Relaxed structures: Pm-3m BaMoO3(100) on I4/m Ti5Te4(110)

8 cells of BaMoO3(100) on 5 of Ti5Te4(110), with [012] along [1-13]; the film is strained by +3.7% and −0.4% in the plane and −0.9% along its normal. The learned potential PET-MAD placed the film on the substrate, for up to three pairs of terminations. DFT then relaxed up to 6 Å on each side of the interface, with the rest of the substrate held and the rest of the film rigid, and the same atoms of each slab alone.

The interface (24 Ba, 24 Mo, 72 O, 40 Te and 50 Ti atoms), relaxed in r2SCAN+rVV10:
210
Lattice="5.6065 7.1785 0 -13.0818 7.1785 0 0 0 38.4" pbc="T T F"
Te -9.345 5.594 7.058
Te -5.607 5.594 7.058
Te -1.87 5.594 7.058
Te 1.868 5.594 7.058
Te -7.476 12.773 7.058
Ti -11.215 7.562 7.582
Ti -7.478 7.562 7.582
Ti -3.74 7.562 7.582
Ti -0.002 7.562 7.582
Ti 3.735 7.562 7.582
Te -3.739 2.398 7.84
Te -0.001 2.398 7.84
Te -9.345 9.577 7.84
Te -5.607 9.577 7.84
Te -1.87 9.577 7.84
Ti -7.474 4.888 9.031
Ti -3.737 4.888 9.031
Ti 0.001 4.888 9.031
Ti 3.739 4.888 9.031
Ti -5.606 12.067 9.031
Ti -9.345 7.144 9.544
Ti -5.607 7.144 9.544
Ti -1.869 7.144 9.544
Ti 1.868 7.144 9.544
Ti -7.476 14.322 9.544
Ti -1.868 2.22 9.915
Ti -11.212 9.398 9.915
Ti -7.475 9.398 9.915
Ti -3.737 9.398 9.915
Ti 0.001 9.398 9.915
Te -5.607 4.724 11.091
Te -1.869 4.725 11.091
Te 1.868 4.724 11.091
Te -7.476 11.903 11.091
Te -3.738 11.903 11.091
Ti -11.213 6.724 11.706
Ti -7.475 6.724 11.706
Ti -3.738 6.724 11.706
Ti 0 6.724 11.706
Ti 3.738 6.724 11.706
Te 0 1.59 11.907
Te -9.344 8.768 11.907
Te -5.606 8.768 11.907
Te -1.869 8.768 11.907
Te 1.869 8.768 11.907
Te -7.475 5.589 14.239
Te -3.738 5.589 14.239
Te 0 5.589 14.239
Te 3.738 5.589 14.239
Te -5.606 12.767 14.239
Ti 0 0.455 14.44
Ti -9.344 7.633 14.44
Ti -5.606 7.633 14.44
Ti -1.869 7.633 14.44
Ti 1.869 7.633 14.44
Te -1.82 2.45 14.959
Te 1.886 2.418 15.037
Te -3.744 9.626 15.019
Te 0.004 9.646 14.983
Te -7.481 9.602 15.117
Ti -5.625 5 16.246
Ti -1.807 4.988 16.219
Ti 1.814 4.951 16.188
Ti -3.697 12.125 16.306
Ti -7.506 12.161 16.259
Ti -11.246 7.128 16.634
Ti -3.626 7.194 16.611
Ti 0.031 7.217 16.607
Ti 3.708 7.154 16.633
Ti -7.484 7.143 16.658
Ti -3.64 2.354 16.938
Ti 0.004 2.312 17.024
Ti -1.853 9.615 17.008
Ti -9.422 9.29 17.127
Ti -5.544 9.425 17.092
Te -3.666 4.83 18.219
Te 3.55 4.676 18.265
Te 0.029 4.881 18.286
Te -5.635 11.977 18.337
Te -7.38 4.897 18.421
Te 0.114 8.976 18.758
Te -1.83 1.67 18.937
Te -7.401 8.703 18.945
Te -3.546 8.733 18.914
Te -11.41 8.563 18.964
Ti 1.886 6.858 19.266
Ti -5.31 6.673 19.378
Ti -7.944 13.718 19.405
Ti -1.502 6.838 19.785
Ti -8.861 6.697 20.266
O -1.926 5.548 21.147
Mo 2.653 5.294 21.207
O 4.657 6.344 21.235
O 1.761 7.217 21.19
O -8.808 4.869 21.347
Mo -6.76 5.392 21.266
O -4.971 6.439 21.269
Mo -3.199 7.475 21.349
O -1.086 8.04 21.328
O -9.457 10.787 21.323
O -5.78 3.654 21.378
O 0.826 4.485 21.39
Mo -12.126 7.402 21.381
Mo 0.871 9.193 21.369
O -2.934 2.842 21.458
Mo -1.015 3.614 21.458
O -10.139 7.96 21.543
Mo -8.43 9.165 21.463
O -5.754 12.75 21.461
O -0.038 1.917 21.55
O -6.664 10.092 21.57
Mo -4.951 10.982 21.562
O -7.664 7.213 21.711
O -3.988 9.256 21.668
Ba -0.126 6.399 23.241
Ba -3.883 4.652 23.271
O 2.66 5.519 23.339
Ba 3.599 8.11 23.26
Ba -1.984 9.978 23.33
Ba 1.792 2.814 23.372
O -1.099 3.766 23.376
O -6.633 5.431 23.4
O -2.97 7.247 23.396
Ba -5.78 8.154 23.416
O -8.537 9.148 23.449
O 0.816 9.069 23.366
Ba -7.683 11.88 23.361
Ba -9.476 6.406 23.548
O -12.316 7.267 23.455
O -4.849 10.987 23.462
O -0.144 1.92 25.381
O -2.937 2.813 25.358
O -5.731 3.7 25.387
Mo -1.083 3.716 25.38
O 0.787 4.611 25.371
Mo -6.66 5.479 25.397
O -2.013 5.515 25.395
Mo 2.64 5.514 25.388
O -4.802 6.389 25.401
O 4.508 6.42 25.403
Mo -12.306 7.314 25.411
O -7.599 7.295 25.41
Mo -2.938 7.291 25.386
O 1.722 7.292 25.376
O -10.424 8.218 25.42
O -1.074 8.193 25.364
Mo -8.533 9.116 25.417
O -3.876 9.085 25.384
Mo 0.803 9.086 25.366
O -6.68 9.998 25.409
O -9.487 10.911 25.398
Mo -4.824 10.891 25.424
O -2.924 11.763 25.416
O -5.767 12.695 25.449
Ba 1.726 2.814 27.346
Ba -3.881 4.608 27.346
Ba -9.487 6.403 27.346
Ba -0.143 6.403 27.346
Ba -5.749 8.197 27.346
Ba 3.595 8.197 27.346
Ba -2.012 9.992 27.346
Ba -7.618 11.787 27.346
O -1.073 3.713 27.365
O -6.68 5.508 27.365
O 2.664 5.508 27.365
O -12.286 7.302 27.365
O -2.942 7.302 27.365
O -8.549 9.097 27.365
O 0.795 9.097 27.365
O -4.811 10.892 27.365
O -0.139 1.919 29.386
O -2.944 2.815 29.398
O -5.746 3.713 29.386
Mo -1.076 3.712 29.379
O 0.794 4.61 29.398
Mo -6.683 5.507 29.379
O -2.008 5.508 29.386
Mo 2.661 5.507 29.379
O -4.813 6.405 29.398
O 4.531 6.405 29.398
Mo -12.289 7.302 29.379
O -7.614 7.302 29.386
Mo -2.945 7.302 29.379
O 1.73 7.302 29.386
O -10.419 8.199 29.398
O -1.075 8.199 29.398
Mo -8.552 9.096 29.379
O -3.877 9.097 29.386
Mo 0.793 9.096 29.379
O -6.682 9.994 29.398
O -9.483 10.892 29.386
Mo -4.814 10.891 29.379
O -2.944 11.789 29.398
O -5.746 12.686 29.386
Ba 1.729 2.815 31.248
Ba -3.877 4.61 31.248
Ba -9.484 6.405 31.248
Ba -0.14 6.405 31.248
Ba -5.746 8.199 31.248
Ba 3.598 8.199 31.248
Ba -2.008 9.994 31.248
Ba -7.615 11.789 31.248
O -1.073 3.71 31.361
O -6.68 5.505 31.361
O 2.665 5.505 31.361
O -12.286 7.299 31.361
O -2.942 7.299 31.361
O -8.548 9.094 31.361
O 0.796 9.094 31.361
O -4.811 10.888 31.361

The strained slab of Pm-3m BaMoO3(100) alone (24 Ba, 24 Mo and 72 O atoms), relaxed in r2SCAN+rVV10:
120
Lattice="5.6065 7.1785 0 -13.0818 7.1785 0 0 0 23.04" pbc="T T F"
O -0.113 1.926 6.566
O -2.917 2.823 6.573
O -5.718 3.722 6.565
Mo -1.048 3.72 6.64
O 0.818 4.617 6.573
Mo -6.653 5.516 6.639
O -1.982 5.517 6.565
Mo 2.69 5.515 6.64
O -4.79 6.41 6.574
O 4.555 6.411 6.573
Mo -12.262 7.309 6.64
O -7.589 7.306 6.565
Mo -2.917 7.31 6.64
O 1.757 7.312 6.566
O -10.397 8.204 6.573
O -1.052 8.206 6.574
Mo -8.524 9.104 6.64
O -3.854 9.101 6.566
Mo 0.824 9.106 6.64
O -6.66 9.998 6.572
O -9.459 10.899 6.566
Mo -4.79 10.897 6.64
O -2.927 11.791 6.574
O -5.725 12.691 6.566
Ba 1.756 2.823 8.465
Ba -3.849 4.619 8.468
Ba -9.459 6.412 8.465
Ba -0.111 6.414 8.466
Ba -5.721 8.207 8.469
Ba 3.626 8.207 8.467
Ba -1.982 10.003 8.465
Ba -7.591 11.797 8.467
O -1.048 3.722 8.566
O -6.657 5.514 8.564
O 2.689 5.517 8.565
O -12.263 7.31 8.565
O -2.917 7.31 8.565
O -8.524 9.104 8.565
O 0.822 9.107 8.565
O -4.791 10.897 8.565
O -0.113 1.926 10.539
O -2.916 2.824 10.54
O -5.72 3.721 10.538
O 0.822 4.618 10.54
O -1.982 5.516 10.539
O -4.785 6.413 10.54
O 4.559 6.412 10.54
O -7.589 7.309 10.538
O 1.755 7.31 10.538
O -10.391 8.207 10.54
O -1.047 8.208 10.54
O -3.851 9.104 10.539
O -6.654 10.001 10.54
O -9.458 10.899 10.538
O -2.917 11.796 10.539
O -5.72 12.693 10.539
Mo -1.047 3.721 10.552
Mo -6.654 5.515 10.551
Mo 2.69 5.515 10.552
Mo -12.26 7.31 10.552
Mo -2.915 7.31 10.552
Mo -8.523 9.104 10.551
Mo 0.822 9.105 10.551
Mo -4.786 10.899 10.551
Ba 1.752 2.822 12.494
O -1.047 3.721 12.514
Ba -3.854 4.617 12.494
O -6.654 5.516 12.514
O 2.69 5.516 12.514
Ba -9.461 6.411 12.494
Ba -0.117 6.411 12.494
O -12.26 7.31 12.514
O -2.916 7.31 12.514
Ba -5.723 8.206 12.494
Ba 3.621 8.206 12.494
O -8.523 9.105 12.514
O 0.821 9.105 12.514
Ba -1.986 10 12.494
O -4.785 10.9 12.514
Ba -7.592 11.795 12.494
O -0.113 1.927 14.535
O -2.918 2.824 14.546
O -5.72 3.721 14.535
Mo -1.05 3.721 14.527
O 0.82 4.618 14.546
Mo -6.657 5.515 14.527
O -1.982 5.516 14.535
Mo 2.687 5.515 14.527
O -4.787 6.413 14.546
O 4.557 6.413 14.546
Mo -12.263 7.31 14.527
O -7.588 7.311 14.535
Mo -2.919 7.31 14.527
O 1.756 7.311 14.535
O -10.393 8.207 14.546
O -1.049 8.207 14.546
Mo -8.526 9.104 14.527
O -3.851 9.105 14.535
Mo 0.819 9.104 14.527
O -6.656 10.002 14.546
O -9.457 10.9 14.535
Mo -4.788 10.899 14.527
O -2.918 11.797 14.546
O -5.72 12.694 14.535
Ba 1.755 2.824 16.397
Ba -3.851 4.618 16.397
Ba -9.458 6.413 16.397
Ba -0.114 6.413 16.397
Ba -5.72 8.207 16.397
Ba 3.624 8.207 16.397
Ba -1.982 10.002 16.397
Ba -7.589 11.797 16.397
O -1.047 3.718 16.509
O -6.654 5.513 16.509
O 2.691 5.513 16.509
O -12.26 7.307 16.509
O -2.916 7.307 16.509
O -8.522 9.102 16.509
O 0.822 9.102 16.509
O -4.785 10.897 16.509

The interface (24 Ba, 24 Mo, 72 O, 40 Te and 50 Ti atoms), relaxed in r2SCAN+rVV10:
210
Lattice="5.6065 7.1785 0 -13.0818 7.1785 0 0 0 38.4" pbc="T T F"
Te -9.345 5.594 6.71
Te -5.607 5.594 6.71
Te -1.87 5.594 6.71
Te 1.868 5.594 6.71
Te -7.476 12.773 6.71
Ti -11.215 7.562 7.233
Ti -7.478 7.562 7.233
Ti -3.74 7.562 7.233
Ti -0.002 7.562 7.233
Ti 3.735 7.562 7.233
Te -3.739 2.398 7.491
Te -0.001 2.398 7.491
Te -9.345 9.577 7.491
Te -5.607 9.577 7.491
Te -1.87 9.577 7.491
Ti -7.474 4.888 8.682
Ti -3.737 4.888 8.682
Ti 0.001 4.888 8.682
Ti 3.739 4.888 8.682
Ti -5.606 12.067 8.682
Ti -9.345 7.144 9.196
Ti -5.607 7.144 9.196
Ti -1.869 7.144 9.196
Ti 1.868 7.144 9.196
Ti -7.476 14.322 9.196
Ti -1.868 2.22 9.567
Ti -11.212 9.398 9.567
Ti -7.475 9.398 9.567
Ti -3.737 9.398 9.567
Ti 0.001 9.398 9.567
Te -5.607 4.724 10.743
Te -1.869 4.725 10.743
Te 1.868 4.724 10.743
Te -7.476 11.903 10.743
Te -3.738 11.903 10.743
Ti -11.213 6.724 11.358
Ti -7.475 6.724 11.358
Ti -3.738 6.724 11.358
Ti 0 6.724 11.358
Ti 3.738 6.724 11.358
Te 0 1.59 11.559
Te -9.344 8.768 11.559
Te -5.606 8.768 11.559
Te -1.869 8.768 11.559
Te 1.869 8.768 11.559
Te -7.475 5.589 13.891
Te -3.738 5.589 13.891
Te 0 5.589 13.891
Te 3.738 5.589 13.891
Te -5.606 12.767 13.891
Ti 0 0.455 14.092
Ti -9.344 7.633 14.092
Ti -5.606 7.633 14.092
Ti -1.869 7.633 14.092
Ti 1.869 7.633 14.092
Te -1.872 2.458 14.696
Te 1.882 2.457 14.671
Te -7.468 9.625 14.665
Te -3.73 9.623 14.701
Te -0.012 9.614 14.673
Ti -5.611 4.899 15.875
Ti -1.849 4.933 15.9
Ti 1.861 4.923 15.899
Ti -7.461 12.081 15.878
Ti -3.743 12.097 15.881
Ti -11.253 7.221 16.209
Ti -7.424 7.224 16.216
Ti -3.744 7.213 16.245
Ti -0.012 7.213 16.249
Ti 3.756 7.22 16.221
Ti -3.792 2.354 16.717
Ti 0.037 2.425 16.707
Ti -9.317 9.544 16.708
Ti -1.849 9.516 16.742
Ti -5.62 9.573 16.72
Te -3.756 4.79 17.939
Te -7.48 4.786 17.952
Te 0.01 4.857 18.007
Ti -9.299 6.819 18.024
Te -9.313 11.972 17.953
Te -5.608 12.017 17.967
Ti -5.614 6.798 18.136
Ti 1.97 6.825 18.12
Ti -7.504 14.022 18.131
Ti -1.952 6.827 18.16
Te -1.85 1.693 18.597
Te -11.177 8.753 18.64
Te 0.014 8.722 18.734
Te -7.475 8.772 18.699
Te -3.778 8.812 18.691
Ba -3.712 4.689 21.741
Ba -1.878 10.103 21.668
Ba -7.474 11.857 21.711
Ba 1.85 2.948 21.799
O -6.514 5.598 21.794
O 2.788 5.605 21.83
Ba -9.356 6.534 21.75
Ba 0.018 6.507 21.773
O -12.171 7.35 21.833
O -2.739 7.347 21.81
Ba -5.589 8.312 21.785
O -8.464 9.236 21.843
O -4.68 11.028 21.81
Ba -1.868 1.112 21.901
O -0.933 3.843 21.851
O 0.995 9.223 21.857
O -8.402 4.716 23.724
Mo -6.535 5.607 23.723
O -4.659 6.507 23.732
Mo -12.145 7.385 23.748
O -7.473 7.405 23.732
Mo -2.784 7.404 23.732
O -10.28 8.29 23.748
O -0.926 8.312 23.739
Mo -8.409 9.201 23.746
O -3.719 9.201 23.717
O -6.536 10.1 23.736
Mo -4.657 11.001 23.73
O 0.008 2.017 23.765
O -2.801 2.933 23.786
O -5.605 3.818 23.753
Mo -0.928 3.827 23.764
O 0.937 4.716 23.773
O -1.856 5.615 23.784
Mo 2.806 5.601 23.763
O 4.679 6.483 23.771
O 1.864 7.403 23.782
Mo 0.925 9.21 23.756
O -9.345 10.994 23.776
O -5.597 12.783 23.764
Ba -1.864 1.123 25.779
Ba 1.875 2.91 25.769
O -0.925 3.814 25.77
Ba -3.739 4.722 25.761
O -6.539 5.612 25.754
O 2.809 5.607 25.77
Ba -9.333 6.503 25.76
Ba 0.004 6.512 25.771
O -12.139 7.402 25.764
O -2.802 7.416 25.759
Ba -5.596 8.3 25.756
O -8.399 9.192 25.764
O 0.928 9.203 25.769
Ba -1.869 10.102 25.753
O -4.658 10.988 25.758
Ba -7.463 11.884 25.761
O 0.008 2.022 27.74
O -2.797 2.918 27.739
O -5.598 3.816 27.74
Mo -0.929 3.815 27.731
O -8.403 4.712 27.739
O 0.941 4.712 27.739
Mo -6.535 5.609 27.731
O -1.861 5.611 27.74
Mo 2.809 5.609 27.731
O -4.666 6.507 27.739
O 4.679 6.507 27.739
Mo -12.142 7.404 27.731
O -7.467 7.406 27.74
Mo -2.798 7.404 27.731
O 1.877 7.406 27.74
O -10.272 8.302 27.739
O -0.928 8.302 27.739
Mo -8.404 9.198 27.731
O -3.729 9.2 27.74
Mo 0.94 9.198 27.731
O -6.534 10.096 27.739
O -9.336 10.995 27.74
Mo -4.667 10.993 27.731
O -5.598 12.79 27.74
O -0.924 3.813 29.729
O -6.53 5.608 29.729
O 2.814 5.608 29.729
O -12.137 7.403 29.729
O -2.793 7.403 29.729
O -8.399 9.197 29.729
O 0.945 9.197 29.729
O -4.662 10.992 29.729
Ba -1.866 1.122 29.81
Ba 1.872 2.917 29.81
Ba -3.735 4.712 29.81
Ba -9.341 6.506 29.81
Ba 0.003 6.506 29.81
Ba -5.604 8.301 29.81
Ba -1.866 10.096 29.81
Ba -7.472 11.89 29.81
Mo -0.935 3.814 31.643
Mo -6.541 5.609 31.643
Mo 2.803 5.609 31.643
Mo -12.148 7.403 31.643
Mo -2.804 7.403 31.643
Mo -8.41 9.198 31.643
Mo 0.934 9.198 31.643
Mo -4.672 10.992 31.643
O 0.006 2.021 31.738
O -2.795 2.92 31.718
O -5.601 3.816 31.738
O -8.401 4.715 31.718
O 0.943 4.715 31.718
O -1.863 5.611 31.738
O -4.664 6.51 31.718
O 4.68 6.51 31.718
O -7.47 7.405 31.738
O 1.875 7.405 31.738
O -10.27 8.304 31.718
O -0.926 8.304 31.718
O -3.732 9.2 31.738
O -6.533 10.099 31.718
O -9.338 10.994 31.738
O -5.601 12.789 31.738

The strained slab of Pm-3m BaMoO3(100) alone (24 Ba, 24 Mo and 72 O atoms), relaxed in r2SCAN+rVV10:
120
Lattice="5.6065 7.1785 0 -13.0818 7.1785 0 0 0 23.04" pbc="T T F"
O -0.925 3.815 6.529
O -6.532 5.61 6.529
O 2.812 5.61 6.529
O -12.138 7.405 6.529
O -2.794 7.405 6.529
O -8.4 9.199 6.529
O 0.944 9.199 6.529
O -4.663 10.994 6.529
Ba -1.862 1.124 6.654
Ba 1.876 2.919 6.654
Ba -3.73 4.714 6.654
Ba -9.337 6.508 6.654
Ba 0.007 6.508 6.654
Ba -5.599 8.303 6.654
Ba -1.862 10.098 6.654
Ba -7.468 11.892 6.654
O 0.008 2.022 8.52
O -2.795 2.919 8.512
O -5.598 3.816 8.52
Mo -0.926 3.816 8.517
O -8.402 4.713 8.512
O 0.943 4.713 8.512
Mo -6.533 5.611 8.517
O -1.861 5.611 8.52
Mo 2.811 5.611 8.517
O -4.664 6.508 8.512
O 4.68 6.508 8.512
Mo -12.139 7.405 8.517
O -7.467 7.405 8.52
Mo -2.795 7.405 8.517
O 1.877 7.405 8.52
O -10.271 8.303 8.512
O -0.926 8.303 8.512
Mo -8.402 9.2 8.517
O -3.73 9.2 8.52
Mo 0.942 9.2 8.517
O -6.533 10.097 8.512
O -9.336 10.995 8.52
Mo -4.664 10.995 8.517
O -5.598 12.789 8.52
O -0.926 3.816 10.535
O -6.533 5.611 10.535
O 2.811 5.611 10.535
O -12.14 7.406 10.535
O -2.795 7.406 10.535
O -8.402 9.2 10.535
O 0.942 9.2 10.535
O -4.664 10.995 10.535
Ba -1.861 1.124 10.556
Ba 1.877 2.919 10.556
Ba -3.73 4.713 10.556
Ba -9.336 6.508 10.556
Ba 0.008 6.508 10.556
Ba -5.598 8.303 10.556
Ba -1.861 10.097 10.556
Ba -7.467 11.892 10.556
O 0.01 2.023 12.507
O -2.795 2.919 12.507
O -5.596 3.818 12.507
Mo -0.927 3.817 12.498
O -8.401 4.714 12.507
O 0.943 4.714 12.507
Mo -6.533 5.611 12.498
O -1.859 5.613 12.507
Mo 2.811 5.611 12.498
O -4.663 6.509 12.507
O 4.681 6.509 12.507
Mo -12.14 7.406 12.498
O -7.465 7.407 12.507
Mo -2.796 7.406 12.498
O 1.879 7.407 12.507
O -10.27 8.303 12.507
O -0.926 8.303 12.507
Mo -8.402 9.2 12.498
O -3.727 9.202 12.507
Mo 0.942 9.2 12.498
O -6.532 10.098 12.507
O -9.334 10.997 12.507
Mo -4.665 10.995 12.498
O -5.596 12.791 12.507
O -0.922 3.815 14.497
O -6.528 5.61 14.497
O 2.816 5.61 14.497
O -12.135 7.404 14.497
O -2.791 7.404 14.497
O -8.397 9.199 14.497
O 0.947 9.199 14.497
O -4.66 10.994 14.497
Ba -1.864 1.124 14.578
Ba 1.874 2.919 14.578
Ba -3.733 4.714 14.578
Ba -9.339 6.508 14.578
Ba 0.005 6.508 14.578
Ba -5.601 8.303 14.578
Ba -1.864 10.097 14.578
Ba -7.47 11.892 14.578
Mo -0.933 3.816 16.41
Mo -6.539 5.61 16.41
Mo 2.805 5.61 16.41
Mo -12.146 7.405 16.41
Mo -2.802 7.405 16.41
Mo -8.408 9.2 16.41
Mo 0.936 9.2 16.41
Mo -4.67 10.994 16.41
O 0.008 2.023 16.506
O -2.793 2.922 16.485
O -5.599 3.818 16.506
O -8.399 4.717 16.485
O 0.945 4.717 16.485
O -1.861 5.612 16.506
O -4.662 6.511 16.485
O 4.683 6.511 16.485
O -7.467 7.407 16.506
O 1.877 7.407 16.506
O -10.268 8.306 16.485
O -0.924 8.306 16.485
O -3.73 9.202 16.506
O -6.53 10.101 16.485
O -9.336 10.996 16.506
O -5.599 12.791 16.506
